Relaxed crystal structures

NiMnF6 (Fm-3m), relaxed in HSE06:
{"group": "Fm-3m", "cell": {"a": 7.575}, "sites": [["Ni", "4a", 0, 0, 0], ["Mn", "4b", 0.5, 0.5, 0.5], ["F", "24e", 0.2625, 0, 0]]}
